Relaxed surfaces of BaSrTi2O6 (I4mm)

Miller indices refer to the conventional cell with roughly a = 5.6 Å, c = 8.2 Å. A slab's termination, or an adsorbate's site, needn't be the most stable one. Unless it was free, the lattice is the bulk crystal's, which may come from another functional.

A (100) slab with CO added as an adsorbate (8 Ba, 1 C, 49 O, 8 Sr and 16 Ti atoms), relaxed in r2SCAN with the first 44 atoms held:
82
Lattice="5.5742 8.0206 0 -5.5742 8.0206 0 0 0 26.9611" pbc="T T F"
O -1.527 6.185 6.976
O 4.047 6.185 6.976
O -4.014 9.966 6.979
O 1.561 9.966 6.979
Ba -2.779 4.061 7.826
Ba 2.795 4.061 7.826
O 0.014 4.078 8.041
O 0.014 12.099 8.041
O 0.003 0.069 8.132
Ti 0.265 2.027 8.15
Sr -2.761 8.068 8.059
O 0.003 8.089 8.132
Sr 2.813 8.068 8.059
Ti 0.265 10.047 8.15
Ti -0.237 6.067 8.151
Ti -0.237 14.087 8.151
O -3.947 6.111 9.216
O 1.627 6.111 9.216
O -1.603 10.077 9.223
O 3.972 10.077 9.223
O 1.238 2.134 9.67
O -1.217 6.013 9.669
O 1.238 10.155 9.67
O -1.217 14.033 9.669
O -2.792 4.101 10.79
O 2.783 4.101 10.79
Ti -2.901 5.967 10.784
Ti 2.673 5.967 10.784
O -2.774 8.127 10.801
O 2.8 8.127 10.801
Ti -2.661 10.009 10.784
Ti 2.913 10.009 10.784
Ba 0.018 0.033 10.888
Sr -0.01 4.031 10.87
Ba 0.018 8.053 10.888
Sr -0.01 12.052 10.87
O -1.298 2.121 12.067
O 1.308 6.038 12.064
O -1.298 10.142 12.067
O 1.308 14.058 12.064
O -1.489 6.132 12.394
O 4.085 6.132 12.394
O -4.095 10.048 12.397
O 1.479 10.048 12.397
Ba -2.805 4.044 13.574
Ba 2.762 4.048 13.579
Sr -2.779 8.034 13.587
Sr 2.789 8.028 13.605
O 0.004 0.088 13.669
Ti 0.11 1.955 13.674
O -0.016 4.116 13.664
Ti -0.12 6.003 13.685
O 0.004 8.114 13.673
Ti 0.112 9.984 13.672
O -0.018 12.134 13.655
Ti -0.13 14.02 13.671
O -4.034 6.14 14.8
O 1.542 6.144 14.814
O -1.576 10.021 14.795
O 4.002 10.019 14.792
O 1.154 2.095 15.244
O -1.194 6.071 15.237
O 1.152 10.134 15.243
O -1.203 14.085 15.216
O -2.792 4.084 16.332
O 2.744 4.074 16.331
Ti -3.057 6.024 16.317
Ti -2.563 10.052 16.307
Ti 3.017 10.066 16.309
Sr -0.039 4.05 16.391
Ti 2.531 6.011 16.355
O -2.807 8.092 16.425
O 2.75 8.109 16.419
Sr -0.037 12.083 16.388
Ba -0.024 0.037 16.621
Ba -0.008 8.075 16.62
O -1.264 2.171 17.484
O 1.204 5.954 17.51
O -1.274 10.209 17.484
O 1.223 13.975 17.492
C 3.619 5.865 18.564
O 3.641 5.693 19.676

A (100) slab (8 Ba, 48 O, 8 Sr and 16 Ti atoms), relaxed in HSE06+D4 with the first 44 atoms held:
80
Lattice="5.5742 8.0206 0 -5.5742 8.0206 0 0 0 26.9611" pbc="T T F"
O -1.527 6.185 6.976
O 4.047 6.185 6.976
O -4.014 9.966 6.979
O 1.561 9.966 6.979
Ba -2.779 4.061 7.826
Ba 2.795 4.061 7.826
O 0.014 4.078 8.041
O 0.014 12.099 8.041
O 0.003 0.069 8.132
Ti 0.265 2.027 8.15
Sr -2.761 8.068 8.059
O 0.003 8.089 8.132
Sr 2.813 8.068 8.059
Ti 0.265 10.047 8.15
Ti -0.237 6.067 8.151
Ti -0.237 14.087 8.151
O -3.947 6.111 9.216
O 1.627 6.111 9.216
O -1.603 10.077 9.223
O 3.972 10.077 9.223
O 1.238 2.134 9.67
O -1.217 6.013 9.669
O 1.238 10.155 9.67
O -1.217 14.033 9.669
O -2.792 4.101 10.79
O 2.783 4.101 10.79
Ti -2.901 5.967 10.784
Ti 2.673 5.967 10.784
O -2.774 8.127 10.801
O 2.8 8.127 10.801
Ti -2.661 10.009 10.784
Ti 2.913 10.009 10.784
Ba 0.018 0.033 10.888
Sr -0.01 4.031 10.87
Ba 0.018 8.053 10.888
Sr -0.01 12.052 10.87
O -1.298 2.121 12.067
O 1.308 6.038 12.064
O -1.298 10.142 12.067
O 1.308 14.058 12.064
O -1.489 6.132 12.394
O 4.085 6.132 12.394
O -4.095 10.048 12.397
O 1.479 10.048 12.397
Ba 2.764 4.041 13.544
Ba 2.764 12.061 13.544
O -0.02 4.125 13.635
Sr -2.776 8.033 13.563
Sr 2.798 8.033 13.563
O -0.02 12.145 13.635
O 0.005 0.1 13.65
Ti 0.11 1.947 13.655
Ti -0.125 5.985 13.657
O 0.005 8.12 13.65
Ti 0.11 9.967 13.655
Ti -0.125 14.006 13.657
O -4.021 6.136 14.744
O 1.554 6.136 14.744
O -1.582 10.028 14.745
O 3.992 10.028 14.745
O 1.137 2.109 15.219
O -1.172 6.069 15.208
O 1.137 10.13 15.219
O -1.172 14.089 15.208
Ti -2.559 10.055 16.249
Ti 3.015 10.055 16.249
O -2.789 4.092 16.271
O 2.786 4.092 16.271
Ti -3.055 6.013 16.254
Ti 2.519 6.013 16.254
O -2.806 8.097 16.341
O 2.768 8.097 16.341
Sr -0.043 4.051 16.364
Sr -0.043 12.071 16.364
Ba -0.008 0.044 16.574
Ba -0.008 8.065 16.574
O -1.287 2.165 17.416
O 1.238 5.965 17.419
O -1.287 10.186 17.416
O 1.238 13.985 17.419

A (100) slab with CO added as an adsorbate (8 Ba, 1 C, 49 O, 8 Sr and 16 Ti atoms), relaxed in HSE06+D4 with the first 44 atoms held:
82
Lattice="5.5742 8.0206 0 -5.5742 8.0206 0 0 0 26.9611" pbc="T T F"
O -1.527 6.185 6.976
O 4.047 6.185 6.976
O -4.014 9.966 6.979
O 1.561 9.966 6.979
Ba -2.779 4.061 7.826
Ba 2.795 4.061 7.826
O 0.014 4.078 8.041
O 0.014 12.099 8.041
O 0.003 0.069 8.132
Ti 0.265 2.027 8.15
Sr -2.761 8.068 8.059
O 0.003 8.089 8.132
Sr 2.813 8.068 8.059
Ti 0.265 10.047 8.15
Ti -0.237 6.067 8.151
Ti -0.237 14.087 8.151
O -3.947 6.111 9.216
O 1.627 6.111 9.216
O -1.603 10.077 9.223
O 3.972 10.077 9.223
O 1.238 2.134 9.67
O -1.217 6.013 9.669
O 1.238 10.155 9.67
O -1.217 14.033 9.669
O -2.792 4.101 10.79
O 2.783 4.101 10.79
Ti -2.901 5.967 10.784
Ti 2.673 5.967 10.784
O -2.774 8.127 10.801
O 2.8 8.127 10.801
Ti -2.661 10.009 10.784
Ti 2.913 10.009 10.784
Ba 0.018 0.033 10.888
Sr -0.01 4.031 10.87
Ba 0.018 8.053 10.888
Sr -0.01 12.052 10.87
O -1.298 2.121 12.067
O 1.308 6.038 12.064
O -1.298 10.142 12.067
O 1.308 14.058 12.064
O -1.489 6.132 12.394
O 4.085 6.132 12.394
O -4.095 10.048 12.397
O 1.479 10.048 12.397
Ba 2.757 4.044 13.547
Ba 2.764 12.06 13.542
O 0.01 0.098 13.648
O -0.022 4.128 13.64
Sr -2.778 8.025 13.557
Sr 2.79 8.019 13.574
O -0.024 12.144 13.631
Ti 0.106 1.941 13.653
Ti -0.119 5.986 13.666
O 0.009 8.124 13.653
Ti 0.108 9.968 13.651
Ti -0.128 14.003 13.652
O -1.585 10.022 14.744
O 3.993 10.021 14.743
O -4.032 6.133 14.751
O 1.549 6.138 14.765
O 1.136 2.106 15.219
O -1.183 6.077 15.209
O 1.134 10.144 15.218
O -1.191 14.089 15.19
Ti -2.57 10.03 16.242
Ti 3.009 10.043 16.245
O -2.788 4.098 16.27
O 2.753 4.088 16.269
Ti -3.062 6 16.256
Ti 2.526 5.983 16.292
O -2.814 8.106 16.348
O 2.743 8.125 16.344
Sr -0.061 4.044 16.356
Sr -0.055 12.075 16.351
Ba -0.022 0.035 16.564
Ba -0.006 8.07 16.567
O -1.293 2.161 17.418
O 1.21 5.957 17.438
O -1.304 10.198 17.417
O 1.23 13.983 17.425
C 3.598 5.907 18.525
O 3.613 5.776 19.636
